Relaxed structures: R-3m RbLaSe2(11-20) on P42/mnm SnO2(100)

1 cell of RbLaSe2(11-20) on 4 of SnO2(100), with [1-10-1] along [01-2]; the film is strained by +4.3% and −3.8% in the plane and −0.5% along its normal. The learned potential PET-MAD placed the film on the substrate, for up to three pairs of terminations. DFT then relaxed up to 6 Å on each side of the interface, with the rest of the substrate held and the rest of the film rigid, and the same atoms of each slab alone.

The interface (9 La, 64 O, 9 Rb, 18 Se and 32 Sn atoms), relaxed in r2SCAN+rVV10:
132
Lattice="6.4097 4.7519 0 -6.4097 4.7519 0 0 0 51.2" pbc="T T F"
O -0.001 1.725 6.726
O -3.206 6.477 6.726
O -0.001 6.477 6.726
O 3.204 6.477 6.726
Sn -1.603 2.321 7.76
Sn 1.601 2.321 7.76
Sn -1.604 7.073 7.76
Sn 1.601 7.073 7.76
O -3.205 3.425 8.619
O 0 3.425 8.619
O 3.205 3.425 8.619
O 0 8.177 8.619
O -4.809 5.725 9.277
O -1.604 5.725 9.277
O 1.601 5.725 9.277
O 4.806 5.725 9.277
Sn -0.001 0.005 10.162
Sn -3.206 4.757 10.162
Sn -0.001 4.757 10.162
Sn 3.203 4.757 10.162
O -4.809 3.822 11.07
O -1.604 3.822 11.07
O 1.601 3.822 11.07
O 4.806 3.822 11.07
O 0 1.451 11.621
O -3.205 6.203 11.621
O 0 6.203 11.621
O 3.205 6.203 11.621
Sn -1.602 2.376 12.534
Sn 1.602 2.376 12.534
Sn -1.602 7.128 12.534
Sn 1.602 7.128 12.534
O -3.205 3.299 13.457
O 0 3.3 13.457
O 3.205 3.299 13.457
O 0 8.052 13.457
O -4.807 5.676 13.986
O -1.602 5.676 13.986
O 1.602 5.675 13.986
O 4.807 5.676 13.986
Sn 0 0 14.91
Sn -3.205 4.752 14.91
Sn 0 4.752 14.91
Sn 3.205 4.752 14.91
O -4.807 3.828 15.834
O -1.602 3.828 15.834
O 1.602 3.828 15.834
O 4.807 3.828 15.834
O 0 1.452 16.362
O -3.205 6.204 16.362
O 0 6.204 16.362
O 3.205 6.204 16.362
Sn -1.602 2.376 17.286
Sn 1.602 2.376 17.286
Sn -1.602 7.128 17.286
Sn 1.602 7.128 17.286
O -3.205 3.299 18.209
O 0 3.3 18.209
O 3.205 3.299 18.209
O 0 8.052 18.209
O -4.807 5.676 18.738
O -1.602 5.676 18.738
O 1.602 5.675 18.738
O 4.807 5.676 18.738
Sn 0 0 19.662
Sn -3.205 4.752 19.662
Sn 0 4.752 19.662
Sn 3.205 4.752 19.662
O -4.797 3.815 20.558
O -1.613 3.815 20.562
O 1.614 3.815 20.567
O 4.796 3.814 20.561
O 0.005 1.415 21.149
O -3.213 6.196 21.127
O 3.212 6.201 21.119
O -0.002 6.146 21.17
Sn -1.618 2.382 22.032
Sn -1.65 7.141 22.034
Sn 1.64 7.143 22.017
Sn 1.63 2.384 22.052
O 0.005 3.358 22.812
O -0.006 8.073 22.785
O -3.19 3.388 22.979
O 3.194 3.401 23.002
O -4.831 5.819 23.611
O -1.639 5.815 23.591
O 1.646 5.825 23.58
O 4.825 5.832 23.599
Sn 0.012 4.79 24.152
Sn -0.011 9.4 24.223
Sn -3.221 4.68 24.657
Sn 3.214 4.782 24.67
O -4.966 3.851 25.311
O -1.353 3.955 25.37
O 1.402 4.007 25.419
O 4.92 3.955 25.378
La -0.008 2.372 26.661
Se -3.367 6.287 26.717
Se 3.365 6.521 26.731
Rb -0.063 6.826 26.848
La -3.384 4.14 28.81
Se -6.297 4.72 28.828
Rb 3.213 4.12 28.898
Se -0.29 4.038 28.975
Se -3.451 6.225 31.033
La -0.08 1.848 31.088
Rb -0.099 6.652 31.093
Se 3.284 6.876 31.074
Se -0.254 3.921 33.283
La -3.282 4.217 33.284
Rb 3.126 4.218 33.282
Se 0.099 9.268 33.281
La -0.077 1.841 35.493
Se -3.459 6.298 35.492
Rb -0.079 6.594 35.491
Se 3.304 6.892 35.491
Se -0.254 3.921 37.702
La -3.282 4.217 37.703
Rb 3.126 4.218 37.701
Se 0.099 9.268 37.7
La -0.077 1.841 39.912
Se -3.459 6.298 39.912
Rb -0.079 6.594 39.911
Se 3.303 6.892 39.91
Se -0.227 3.987 42.123
Se 0.069 9.207 42.127
Rb 3.127 4.218 42.163
La -3.279 4.22 42.293
La -0.077 1.847 44.02
Se -3.638 6.341 44.338
Se 3.485 6.854 44.341
Rb -0.077 6.592 44.529

The strained slab of R-3m RbLaSe2(11-20) alone (9 La, 9 Rb and 18 Se atoms), relaxed in r2SCAN+rVV10:
36
Lattice="6.4097 4.7519 0 -6.4097 4.7519 0 0 0 32" pbc="T T F"
Rb -0.065 6.559 6.982
Se -3.61 6.303 7.182
Se 3.491 6.816 7.18
La -0.06 1.807 7.48
La -3.265 4.182 9.221
Rb 3.145 4.181 9.344
Se -0.206 3.954 9.387
Se 0.086 9.163 9.385
La -0.059 1.806 11.639
Se -3.457 6.238 11.573
Rb -0.059 6.556 11.6
Se 3.338 6.877 11.573
Se -0.235 3.884 13.778
La -3.263 4.18 13.779
Rb 3.145 4.181 13.777
Se 0.118 9.231 13.776
La -0.058 1.804 15.988
Se -3.44 6.261 15.987
Rb -0.06 6.557 15.986
Se 3.323 6.855 15.986
Se -0.235 3.884 18.197
La -3.263 4.18 18.198
Rb 3.145 4.181 18.196
Se 0.118 9.231 18.195
La -0.058 1.804 20.407
Se -3.44 6.261 20.407
Rb -0.06 6.557 20.405
Se 3.323 6.855 20.405
Se -0.208 3.95 22.618
Se 0.088 9.17 22.622
Rb 3.146 4.181 22.658
La -3.26 4.183 22.788
La -0.058 1.81 24.515
Se -3.619 6.304 24.833
Se 3.505 6.817 24.836
Rb -0.058 6.555 25.024
